Relaxed surfaces of Li4Ag7Cd (P-1)

Miller indices refer to the conventional cell with roughly a = 5.0 Å, b = 5.8 Å, c = 7.8 Å, alpha = 75.3°, beta = 71.6°, gamma = 88.2°. A slab's termination, or an adsorbate's site, needn't be the most stable one. Unless it was free, the lattice is the bulk crystal's, which may come from another functional.

A (001) slab with S added as an adsorbate (28 Ag, 4 Cd, 16 Li and 1 S atoms), relaxed in r2SCAN with the first 24 atoms held:
49
Lattice="-4.9741 5.7123 0 -5.0378 -5.7123 0 0 0 26.1712" pbc="T T F"
Cd -7.619 -1.385 5.879
Cd -2.613 -1.385 5.879
Ag -5.133 -2.825 6.044
Ag -5.104 0.061 6.032
Ag -0.098 0.061 6.032
Ag -7.606 1.461 6.033
Ag -2.6 1.461 6.033
Ag -5.101 2.887 6.044
Li -5.978 -4.171 8.301
Li -8.476 0.097 8.316
Li -3.47 0.097 8.316
Li -5.946 1.541 8.301
Ag -3.479 -2.764 8.382
Ag -5.99 -1.342 8.391
Ag -3.447 2.948 8.382
Ag -5.958 4.37 8.391
Ag -4.363 -4.179 10.601
Li -4.351 -1.332 10.633
Ag -6.845 0.102 10.595
Ag -1.839 0.102 10.595
Ag -4.332 1.534 10.601
Li -4.32 4.381 10.633
Li -6.891 -2.779 10.683
Li -6.859 2.933 10.683
Ag -5.257 -2.764 12.972
Ag -7.738 -1.326 12.967
Ag -2.713 -1.342 12.998
Cd -5.203 0.103 12.965
Ag -7.729 1.536 13.008
Ag -2.706 1.552 12.99
Ag -5.228 2.971 12.956
Cd -0.202 0.094 13.081
Li -3.687 -2.728 15.206
Li -3.618 3.059 15.186
Ag -6.06 -1.287 15.335
Li -6.136 1.547 15.253
Li -6.228 -4.241 15.374
Ag -3.579 0.102 15.408
Ag -8.51 0.076 15.527
Ag -6.074 4.392 15.482
Ag -7.152 -2.742 17.379
Ag -4.645 1.809 17.39
Ag -7.254 2.825 17.395
Ag -4.754 -4.215 17.524
Li -4.63 4.427 17.731
Li -4.662 -1.517 17.791
Li -6.83 0.19 18.251
Li -2.532 0.317 18.395
S -4.714 0.2 19.242

A (001) slab with S added as an adsorbate (28 Ag, 4 Cd, 16 Li and 1 S atoms), relaxed in r2SCAN with the first 24 atoms held:
49
Lattice="-4.9741 5.7123 0 -5.0378 -5.7123 0 0 0 26.1712" pbc="T T F"
Cd -7.619 -1.385 5.879
Cd -2.613 -1.385 5.879
Ag -5.133 -2.825 6.044
Ag -5.104 0.061 6.032
Ag -0.098 0.061 6.032
Ag -7.606 1.461 6.033
Ag -2.6 1.461 6.033
Ag -5.101 2.887 6.044
Li -5.978 -4.171 8.301
Li -8.476 0.097 8.316
Li -3.47 0.097 8.316
Li -5.946 1.541 8.301
Ag -3.479 -2.764 8.382
Ag -5.99 -1.342 8.391
Ag -3.447 2.948 8.382
Ag -5.958 4.37 8.391
Ag -4.363 -4.179 10.601
Li -4.351 -1.332 10.633
Ag -6.845 0.102 10.595
Ag -1.839 0.102 10.595
Ag -4.332 1.534 10.601
Li -4.32 4.381 10.633
Li -6.891 -2.779 10.683
Li -6.859 2.933 10.683
Ag -5.27 -2.74 12.949
Ag -2.757 -1.336 12.948
Ag -7.746 -1.329 12.982
Cd -5.18 0.126 13.046
Cd -0.188 0.129 13.01
Ag -7.714 1.527 13.008
Ag -2.714 1.529 13.025
Ag -5.242 2.972 12.952
Li -3.702 2.985 15.136
Li -3.696 -2.756 15.153
Ag -6.079 -1.291 15.324
Ag -1.141 -1.267 15.268
Li -6.254 1.509 15.332
Li -6.267 -4.197 15.397
Ag -8.615 0.024 15.585
Ag -3.615 0.004 15.878
Ag -2.371 -2.337 17.412
Ag -7.617 -2.085 17.418
Ag -4.869 1.988 17.418
Ag -4.654 -3.947 17.471
Li -4.996 4.741 17.73
Li -7.232 0.614 17.894
Li -4.927 -1.29 18.081
Li -2.407 0.968 18.326
S -6.14 -3.009 19.183

A (001) slab (7 Ag, 1 Cd and 4 Li atoms), relaxed in RPBE with the first 4 atoms held:
12
Lattice="5.162 0 0 0.0252 5.8458 0 0 0 19.2704" pbc="T T F"
Li 1.51 0.099 9.626
Li 4.129 1.596 9.574
Ag 1.527 3.018 9.686
Ag 4.118 4.487 9.69
Cd 2.453 4.429 7.088
Ag 5.017 0.067 7.303
Ag 2.43 1.492 7.309
Ag 5.014 2.951 7.259
Ag 3.078 0.151 11.892
Ag 0.496 1.55 11.911
Li 3.078 2.971 11.968
Li 0.511 4.573 11.985

A (001) slab with O added as an adsorbate (7 Ag, 1 Cd, 4 Li and 1 O atoms), relaxed in RPBE with the first 8 atoms held:
13
Lattice="5.162 0 0 0.0252 5.8458 0 0 0 19.2704" pbc="T T F"
Cd 2.453 4.429 5.838
Ag 5.014 2.951 6.009
Ag 5.017 0.067 6.053
Ag 2.43 1.492 6.059
Li 4.129 1.596 8.324
Li 1.51 0.099 8.376
Ag 1.527 3.018 8.436
Ag 4.118 4.487 8.44
O 4.031 1.899 10.198
Ag 5.148 0.07 10.745
Ag 2.394 4.534 10.726
Li 5.035 3.205 10.828
Li 2.499 1.428 10.913

A (001) slab with O added as an adsorbate (7 Ag, 1 Cd, 4 Li and 1 O atoms), relaxed in RPBE with the first 8 atoms held:
13
Lattice="5.162 0 0 0.0252 5.8458 0 0 0 19.2704" pbc="T T F"
Cd 2.453 4.429 5.838
Ag 5.014 2.951 6.009
Ag 5.017 0.067 6.053
Ag 2.43 1.492 6.059
Li 4.129 1.596 8.324
Li 1.51 0.099 8.376
Ag 1.527 3.018 8.436
Ag 4.118 4.487 8.44
O 0.443 1.089 9.636
Li 1.864 1.532 10.726
Li 4.803 5.808 10.775
Ag 4.768 3.142 10.871
Ag 2.255 4.36 10.867

A (001) slab with CO added as an adsorbate (7 Ag, 1 C, 1 Cd, 4 Li and 1 O atoms), relaxed in RPBE with the first 8 atoms held:
14
Lattice="5.162 0 0 0.0252 5.8458 0 0 0 19.2704" pbc="T T F"
Cd 2.453 4.429 5.838
Ag 5.014 2.951 6.009
Ag 5.017 0.067 6.053
Ag 2.43 1.492 6.059
Li 4.129 1.596 8.324
Li 1.51 0.099 8.376
Ag 1.527 3.018 8.436
Ag 4.118 4.487 8.44
Ag 3.059 0.16 10.612
Ag 0.462 1.524 10.629
Li 0.501 4.55 10.731
Li 3.023 2.972 10.785
C 2.545 3.185 12.827
O 2.312 3.257 13.95

A (001) slab with AgCdLi2 beyond the crystal's formula (15 Ag, 3 Cd and 10 Li atoms), relaxed in r2SCAN:
28
Lattice="5.006 0 0 0.0318 5.7123 0 0 0 28.4988" pbc="T T F"
Li 4.953 2.867 7.074
Cd 2.446 4.359 7.214
Ag 2.424 1.482 7.339
Ag 4.93 0.072 7.38
Li 1.526 0.088 9.602
Li 4.049 1.535 9.583
Ag 1.506 2.932 9.589
Ag 4.049 4.33 9.647
Ag 3.16 0.104 11.853
Ag 0.669 1.532 11.862
Li 3.137 2.934 11.938
Li 0.683 4.372 11.88
Cd 4.801 0.128 14.249
Ag 4.817 2.984 14.249
Ag 2.314 4.394 14.233
Ag 2.313 1.574 14.265
Ag 1.435 0.152 16.645
Li 3.944 1.597 16.619
Li 1.49 3.034 16.56
Ag 3.958 4.436 16.637
Li 3.069 0.168 18.897
Ag 0.578 1.638 18.852
Ag 3.122 3.036 18.91
Li 0.579 4.434 18.916
Ag 4.672 0.184 21.119
Ag 2.204 4.487 21.16
Cd 2.181 1.609 21.285
Li 4.68 3.101 21.425

A (001) slab with Cd2Li6 beyond the crystal's formula (28 Ag, 6 Cd and 22 Li atoms), relaxed in r2SCAN:
56
Lattice="7.5745 0 0 -0.9997 7.5505 0 0 0 28.4988" pbc="T T F"
Li 6.112 4.781 6.992
Li 1.327 5.727 7.131
Li 5.509 1.816 7.154
Cd 0.704 2.826 7.207
Cd 4.011 6.599 7.279
Ag 2.845 0.973 7.355
Ag 3.414 3.783 7.389
Ag -0.852 7.53 7.413
Ag 0.176 4.533 9.483
Ag 4.506 0.715 9.635
Ag 7.171 1.7 9.638
Li 2.35 2.58 9.619
Li 5.054 3.514 9.587
Li 5.645 6.376 9.622
Li 0.795 7.278 9.59
Ag 2.886 5.426 9.661
Ag 1.283 1.319 11.846
Ag -0.284 6.031 11.835
Li 6.138 0.409 11.891
Ag 3.985 2.282 11.88
Li 6.718 3.274 11.915
Li 1.834 4.172 11.872
Ag 4.57 5.118 11.861
Li 2.438 7.042 11.959
Cd 0.234 0.061 14.239
Ag 5.662 1.958 14.249
Ag 0.795 2.917 14.213
Ag 1.375 5.734 14.249
Ag 4.08 6.699 14.247
Ag 2.955 0.999 14.286
Cd 3.516 3.856 14.26
Ag 6.245 4.768 14.252
Li 0.313 4.425 16.54
Li 4.607 0.642 16.584
Ag 7.339 1.635 16.619
Li 5.187 3.508 16.608
Ag 5.755 6.349 16.638
Li 0.916 7.295 16.627
Ag 2.467 2.598 16.653
Ag 3.034 5.436 16.664
Ag -0.136 6.041 18.838
Li 6.27 0.403 18.912
Li 1.4 1.336 18.88
Ag 4.153 2.216 18.861
Ag 6.818 3.201 18.863
Li 1.955 4.189 18.909
Li 4.68 5.091 18.877
Ag 2.574 6.934 19.016
Ag 0.336 0.134 21.11
Ag 0.905 2.943 21.144
Ag 3.602 3.937 21.086
Cd 6.314 4.868 21.22
Cd 3.046 1.091 21.292
Li 5.815 2.101 21.345
Li 1.423 5.74 21.368
Li 4.213 6.686 21.507

A (001) slab with AgCdLi2 beyond the crystal's formula (22 Ag, 4 Cd and 14 Li atoms), relaxed in r2SCAN:
40
Lattice="7.5745 0 0 -0.9997 7.5505 0 0 0 23.8435" pbc="T T F"
Cd 2.747 5.331 7.136
Li 5.474 6.168 7.12
Li 6.973 1.602 7.199
Li 2.255 2.482 7.156
Ag 4.286 0.628 7.39
Ag 4.917 3.41 7.362
Ag 0.007 4.409 7.39
Ag 0.613 7.185 7.362
Ag 6.063 0.347 9.5
Ag 1.158 1.322 9.482
Li 3.873 2.265 9.64
Li 6.588 3.165 9.57
Ag 1.752 4.099 9.563
Ag 4.463 5.086 9.554
Li -0.45 6.064 9.632
Li 2.299 6.95 9.595
Ag 0.128 0.031 11.932
Ag 2.831 0.979 11.922
Ag 5.534 1.927 11.911
Cd 0.685 2.848 11.921
Ag 6.119 4.754 11.922
Ag 1.236 5.714 11.889
Cd 3.978 6.66 11.922
Ag 3.426 3.795 11.955
Li 2.363 2.559 14.249
Li 5.112 3.445 14.212
Li 0.79 7.244 14.204
Ag 7.174 1.611 14.343
Ag 0.2 4.423 14.289
Ag 2.911 5.41 14.281
Li 5.649 6.343 14.273
Ag 4.504 0.637 14.361
Ag 1.376 1.33 16.454
Ag 4.05 2.323 16.482
Ag 4.655 5.1 16.454
Ag -0.255 6.099 16.482
Li 6.264 0.356 16.644
Li 6.763 3.34 16.724
Cd 1.915 4.178 16.707
Li 2.408 7.027 16.688

A (001) slab with Ag10Li6 beyond the crystal's formula (17 Ag, 1 Cd and 10 Li atoms), relaxed in r2SCAN:
28
Lattice="5.006 0 0 0.0318 5.7123 0 0 0 28.4988" pbc="T T F"
Li 2.396 4.286 7.149
Ag 4.867 0.057 7.345
Ag 2.371 1.429 7.382
Ag 4.874 2.88 7.385
Li 1.499 0.065 9.584
Li 4.023 1.54 9.599
Ag 1.537 2.963 9.649
Ag 3.994 4.375 9.606
Ag 3.158 0.098 11.847
Ag 0.662 1.517 11.865
Li 3.137 2.948 11.949
Li 0.666 4.377 11.886
Cd 4.801 0.128 14.249
Ag 4.817 2.984 14.249
Ag 2.315 4.397 14.242
Ag 2.312 1.571 14.257
Li 1.49 3.021 16.55
Li 3.962 1.591 16.613
Ag 3.965 4.452 16.634
Ag 1.437 0.158 16.651
Ag 3.091 3.006 18.85
Li 3.096 0.191 18.915
Ag 0.633 1.594 18.892
Li 0.605 4.428 18.9
Ag 4.76 3.089 21.114
Ag 2.256 4.539 21.117
Ag 4.735 0.199 21.154
Li 2.231 1.682 21.35

A (001) slab with Ag4Li4 beyond the crystal's formula (11 Ag, 1 Cd and 8 Li atoms), relaxed in r2SCAN:
20
Lattice="5.006 0 0 0.0318 5.7123 0 0 0 23.8435" pbc="T T F"
Li 1.696 0.132 7.23
Li 4.219 4.258 7.215
Ag 4.205 1.533 7.415
Ag 1.699 2.854 7.412
Ag 3.251 0.018 9.52
Ag 0.764 4.372 9.513
Li 3.282 2.915 9.593
Li 0.745 1.431 9.664
Ag 2.408 1.492 11.922
Ag 4.926 2.907 11.889
Cd 2.424 4.348 11.922
Ag 4.897 0.077 11.955
Li 4.071 1.553 14.179
Li 1.535 0.069 14.251
Ag 1.566 2.966 14.323
Ag 4.084 4.324 14.331
Ag 3.118 0.13 16.432
Ag 0.611 1.451 16.428
Li 3.121 2.852 16.613
Li 0.63 4.438 16.629

A (001) slab with Ag10Li6 beyond the crystal's formula (24 Ag, 2 Cd and 14 Li atoms), relaxed in r2SCAN:
40
Lattice="7.5745 0 0 -0.9997 7.5505 0 0 0 23.8435" pbc="T T F"
Li 5.41 6.185 7.135
Li 6.99 1.61 7.218
Li 2.266 2.585 7.178
Ag 2.756 5.387 7.334
Ag 0.627 7.217 7.334
Ag 4.28 0.669 7.379
Ag 4.944 3.428 7.388
Ag 0.017 4.459 7.398
Ag 6.052 0.352 9.502
Ag 1.15 1.313 9.49
Li 3.876 2.266 9.646
Li 6.602 3.175 9.579
Ag 1.743 4.08 9.574
Ag 4.47 5.08 9.571
Li -0.451 6.075 9.621
Li 2.306 6.933 9.553
Ag 0.125 0.03 11.935
Ag 2.831 0.979 11.922
Ag 5.538 1.928 11.908
Cd 0.69 2.85 11.925
Ag 6.119 4.754 11.922
Ag 1.238 5.718 11.875
Cd 3.972 6.659 11.919
Ag 3.425 3.791 11.969
Li 5.113 3.434 14.223
Li 0.787 7.243 14.197
Ag 7.184 1.606 14.342
Li 2.357 2.576 14.29
Ag 0.193 4.429 14.272
Ag 2.92 5.429 14.27
Li 5.635 6.334 14.265
Ag 4.512 0.645 14.353
Ag 4.645 5.049 16.446
Ag 1.382 1.289 16.464
Ag 4.036 2.292 16.509
Ag 1.906 4.122 16.51
Ag -0.281 6.081 16.456
Li 6.247 0.348 16.626
Li 6.827 3.324 16.708
Li 2.397 6.924 16.666

A (001) slab with Ag4Cd2Li2 beyond the crystal's formula (11 Ag, 3 Cd and 6 Li atoms), relaxed in r2SCAN:
20
Lattice="5.006 0 0 0.0318 5.7123 0 0 0 23.8435" pbc="T T F"
Li 1.695 0.068 7.016
Cd 4.2 4.287 7.138
Ag 4.191 1.457 7.298
Ag 1.7 2.857 7.352
Ag 3.229 0.062 9.52
Li 0.755 1.428 9.604
Li 3.291 2.898 9.569
Ag 0.786 4.341 9.558
Ag 4.895 0.086 11.933
Ag 2.408 1.492 11.922
Ag 4.927 2.899 11.91
Cd 2.424 4.348 11.922
Li 4.062 1.556 14.24
Li 1.526 0.086 14.274
Ag 1.588 2.923 14.323
Ag 4.062 4.355 14.285
Ag 3.116 0.128 16.491
Ag 0.626 1.527 16.546
Cd 0.649 4.41 16.706
Li 3.121 2.916 16.827

A (001) slab with Ag6Cd2Li8 beyond the crystal's formula (13 Ag, 3 Cd and 12 Li atoms), relaxed in r2SCAN:
28
Lattice="5.006 0 0 0.0318 5.7123 0 0 0 28.4988" pbc="T T F"
Li 2.388 1.488 6.971
Li 4.939 3.051 7.205
Cd 2.443 4.424 7.288
Ag 4.927 0.152 7.432
Ag 1.517 2.857 9.519
Li 1.51 0.069 9.635
Li 4.033 1.513 9.582
Ag 4.043 4.304 9.662
Ag 3.167 0.096 11.86
Ag 0.678 1.529 11.857
Li 3.135 2.917 11.936
Li 0.688 4.351 11.881
Cd 4.801 0.128 14.249
Ag 4.817 2.984 14.249
Ag 2.314 4.393 14.229
Ag 2.313 1.575 14.27
Ag 1.429 0.16 16.639
Li 3.939 1.618 16.618
Li 1.493 3.051 16.563
Ag 3.949 4.439 16.642
Ag 0.584 1.664 18.837
Li 3.086 0.187 18.864
Li 0.595 4.456 18.917
Ag 3.111 3.111 18.98
Ag 4.674 0.104 21.067
Cd 2.185 1.544 21.211
Li 4.694 2.918 21.294
Li 2.24 4.48 21.528

A (001) slab with Ag4Cd8Li4 beyond the crystal's formula (11 Ag, 9 Cd and 8 Li atoms), relaxed in r2SCAN:
28
Lattice="5.006 0 0 0.0318 5.7123 0 0 0 28.4988" pbc="T T F"
Cd 2.38 1.501 7.043
Cd 4.891 2.931 7.014
Cd 2.394 4.352 7.035
Cd 4.872 0.072 7.056
Li 1.517 0.065 9.595
Li 4.03 1.57 9.606
Ag 1.511 2.953 9.605
Ag 4.012 4.375 9.604
Ag 3.166 0.102 11.846
Ag 0.677 1.526 11.852
Li 3.141 2.935 11.94
Li 0.67 4.381 11.873
Cd 4.801 0.128 14.249
Ag 4.817 2.984 14.249
Ag 2.315 4.395 14.234
Ag 2.313 1.573 14.264
Li 3.957 1.587 16.626
Li 1.486 3.033 16.559
Ag 3.95 4.442 16.647
Ag 1.429 0.155 16.653
Li 3.078 0.191 18.904
Ag 0.616 1.593 18.895
Ag 3.116 3.016 18.894
Li 0.597 4.398 18.893
Cd 4.729 0.184 21.443
Cd 2.234 1.616 21.464
Cd 4.743 3.037 21.484
Cd 2.247 4.467 21.456

A (001) slab with Ag6Cd2Li8 beyond the crystal's formula (20 Ag, 4 Cd and 16 Li atoms), relaxed in r2SCAN:
40
Lattice="5.7124 0 0 -0.0557 10.0117 0 0 0 23.8435" pbc="T T F"
Li 4.283 0.865 7.197
Li 0.132 3.311 7.228
Li 4.256 5.767 7.188
Li 0.039 8.313 7.207
Cd 2.822 8.332 7.263
Ag 1.529 0.791 7.418
Ag 2.831 3.312 7.423
Ag 1.515 5.812 7.418
Ag -0.003 1.754 9.511
Ag 4.352 4.267 9.51
Ag -0.023 6.77 9.511
Ag 4.263 9.269 9.503
Li 2.899 1.724 9.598
Li 2.871 6.713 9.619
Li 1.405 4.255 9.656
Li 1.317 9.284 9.691
Ag 2.897 0.094 11.901
Ag 1.478 2.606 11.922
Cd 4.334 2.606 11.922
Ag 0.058 5.117 11.942
Ag 2.892 5.091 11.89
Ag 1.45 7.612 11.922
Cd 4.306 7.612 11.922
Ag 0.063 0.121 11.954
Li 1.55 0.957 14.187
Li 0.056 3.488 14.246
Li 1.583 5.939 14.152
Li 0.028 8.51 14.224
Ag 4.316 0.944 14.333
Ag 2.958 3.458 14.332
Ag 4.349 5.955 14.341
Ag 2.923 8.454 14.332
Ag 0.124 1.899 16.42
Ag 1.426 4.421 16.426
Ag 1.385 9.411 16.426
Li 2.823 1.901 16.616
Li 4.384 4.347 16.646
Cd 0.077 6.892 16.58
Li 2.86 6.911 16.637
Li 4.356 9.456 16.656

A (001) slab with Ag2Cd2Li4 beyond the crystal's formula (9 Ag, 3 Cd and 8 Li atoms), relaxed in r2SCAN:
20
Lattice="5.006 0 0 0.0318 5.7123 0 0 0 23.8435" pbc="T T F"
Li 1.69 0.111 7.208
Li 4.207 4.35 7.166
Cd 1.696 2.878 7.262
Ag 4.213 1.565 7.41
Ag 3.246 0.011 9.5
Ag 0.768 4.317 9.5
Li 3.323 2.904 9.618
Li 0.744 1.366 9.68
Ag 4.884 0.076 11.946
Ag 2.408 1.492 11.922
Ag 4.939 2.909 11.897
Cd 2.424 4.348 11.922
Li 1.494 0.08 14.225
Li 4.072 1.618 14.164
Ag 1.571 2.973 14.344
Ag 4.08 4.38 14.344
Ag 0.604 1.419 16.433
Cd 3.121 0.106 16.582
Li 3.126 2.873 16.635
Li 0.641 4.347 16.677

A (001) slab with H added as an adsorbate (28 Ag, 4 Cd, 1 H and 16 Li atoms), relaxed in r2SCAN with the first 24 atoms held:
49
Lattice="-4.9741 5.7123 0 -5.0378 -5.7123 0 0 0 26.1712" pbc="T T F"
Cd -7.619 -1.385 5.879
Cd -2.613 -1.385 5.879
Ag -5.133 -2.825 6.044
Ag -5.104 0.061 6.032
Ag -0.098 0.061 6.032
Ag -7.606 1.461 6.033
Ag -2.6 1.461 6.033
Ag -5.101 2.887 6.044
Li -5.978 -4.171 8.301
Li -8.476 0.097 8.316
Li -3.47 0.097 8.316
Li -5.946 1.541 8.301
Ag -3.479 -2.764 8.382
Ag -5.99 -1.342 8.391
Ag -3.447 2.948 8.382
Ag -5.958 4.37 8.391
Ag -4.363 -4.179 10.601
Li -4.351 -1.332 10.633
Ag -6.845 0.102 10.595
Ag -1.839 0.102 10.595
Ag -4.332 1.534 10.601
Li -4.32 4.381 10.633
Li -6.891 -2.779 10.683
Li -6.859 2.933 10.683
Ag -5.245 -2.736 12.987
Ag -7.722 -1.329 12.975
Ag -2.723 -1.334 12.989
Cd -5.193 0.105 13.01
Cd -0.206 0.118 12.978
Ag -7.702 1.559 12.994
Ag -2.71 1.558 13.032
Ag -5.205 2.965 12.995
Li -6.129 -4.163 15.322
Li -3.638 -2.73 15.293
Li -6.097 1.528 15.322
Li -3.586 3.06 15.283
Ag -6.079 -1.251 15.402
Ag -8.574 0.125 15.386
Ag -6.035 4.423 15.385
Ag -3.515 0.085 15.459
Ag -7.083 2.883 17.428
Ag -7.097 -2.742 17.459
Ag -4.535 1.622 17.492
Ag -4.577 -4.201 17.609
Li -4.52 -1.41 17.634
Li -7.052 0.193 17.734
Li -4.637 4.401 17.843
Li -1.955 0.212 17.907
H -0.257 0.234 18.708

A (001) slab with H added as an adsorbate (28 Ag, 4 Cd, 1 H and 16 Li atoms), relaxed in r2SCAN with the first 24 atoms held:
49
Lattice="-4.9741 5.7123 0 -5.0378 -5.7123 0 0 0 26.1712" pbc="T T F"
Cd -7.619 -1.385 5.879
Cd -2.613 -1.385 5.879
Ag -5.133 -2.825 6.044
Ag -5.104 0.061 6.032
Ag -0.098 0.061 6.032
Ag -7.606 1.461 6.033
Ag -2.6 1.461 6.033
Ag -5.101 2.887 6.044
Li -5.978 -4.171 8.301
Li -8.476 0.097 8.316
Li -3.47 0.097 8.316
Li -5.946 1.541 8.301
Ag -3.479 -2.764 8.382
Ag -5.99 -1.342 8.391
Ag -3.447 2.948 8.382
Ag -5.958 4.37 8.391
Ag -4.363 -4.179 10.601
Li -4.351 -1.332 10.633
Ag -6.845 0.102 10.595
Ag -1.839 0.102 10.595
Ag -4.332 1.534 10.601
Li -4.32 4.381 10.633
Li -6.891 -2.779 10.683
Li -6.859 2.933 10.683
Ag -5.252 -2.743 12.994
Ag -7.73 -1.351 12.96
Ag -2.724 -1.342 12.993
Cd -5.211 0.098 13
Cd -0.215 0.099 12.97
Ag -2.71 1.542 13.03
Ag -7.711 1.551 12.997
Ag -5.218 2.952 13.012
Li -6.091 -4.195 15.332
Li -3.629 -2.74 15.283
Ag -8.578 0.09 15.349
Li -3.584 3.004 15.264
Ag -6.124 -1.275 15.423
Ag -3.556 0.05 15.417
Li -6.129 1.48 15.365
Ag -6.024 4.422 15.411
Ag -7.035 -2.914 17.451
Ag -4.546 1.529 17.508
Ag -7.033 2.896 17.472
Ag -4.53 -4.278 17.611
Li -4.587 -1.491 17.652
Li -2.022 0.108 17.762
Li -4.461 4.292 17.814
Li -7.194 0.131 17.934
H -8.939 0.084 18.734

A (001) slab with H added as an adsorbate (28 Ag, 4 Cd, 1 H and 16 Li atoms), relaxed in r2SCAN with the first 24 atoms held:
49
Lattice="-4.9741 5.7123 0 -5.0378 -5.7123 0 0 0 26.1712" pbc="T T F"
Cd -7.619 -1.385 5.879
Cd -2.613 -1.385 5.879
Ag -5.133 -2.825 6.044
Ag -5.104 0.061 6.032
Ag -0.098 0.061 6.032
Ag -7.606 1.461 6.033
Ag -2.6 1.461 6.033
Ag -5.101 2.887 6.044
Li -5.978 -4.171 8.301
Li -8.476 0.097 8.316
Li -3.47 0.097 8.316
Li -5.946 1.541 8.301
Ag -3.479 -2.764 8.382
Ag -5.99 -1.342 8.391
Ag -3.447 2.948 8.382
Ag -5.958 4.37 8.391
Ag -4.363 -4.179 10.601
Li -4.351 -1.332 10.633
Ag -6.845 0.102 10.595
Ag -1.839 0.102 10.595
Ag -4.332 1.534 10.601
Li -4.32 4.381 10.633
Li -6.891 -2.779 10.683
Li -6.859 2.933 10.683
Ag -2.722 -1.336 12.95
Ag -5.251 -2.744 12.997
Ag -7.731 -1.325 13.003
Cd -5.215 0.114 12.999
Cd -0.21 0.103 13
Ag -2.707 1.544 13.034
Ag -7.714 1.551 13.003
Ag -5.207 2.973 12.986
Li -3.597 -2.697 15.225
Li -3.55 3.015 15.238
Li -6.124 1.559 15.328
Li -6.113 -4.194 15.357
Ag -6.075 -1.257 15.424
Ag -8.594 0.126 15.441
Ag -3.559 0.065 15.416
Ag -6.061 4.397 15.4
Ag -7.094 -2.748 17.476
Ag -4.553 1.649 17.456
Ag -4.571 -4.059 17.573
Ag -7.033 3.01 17.553
Li -4.529 4.38 17.646
Li -7.035 0.235 17.7
Li -2.025 0.254 17.702
Li -4.519 -1.351 17.767
H -3.559 -2.784 18.625
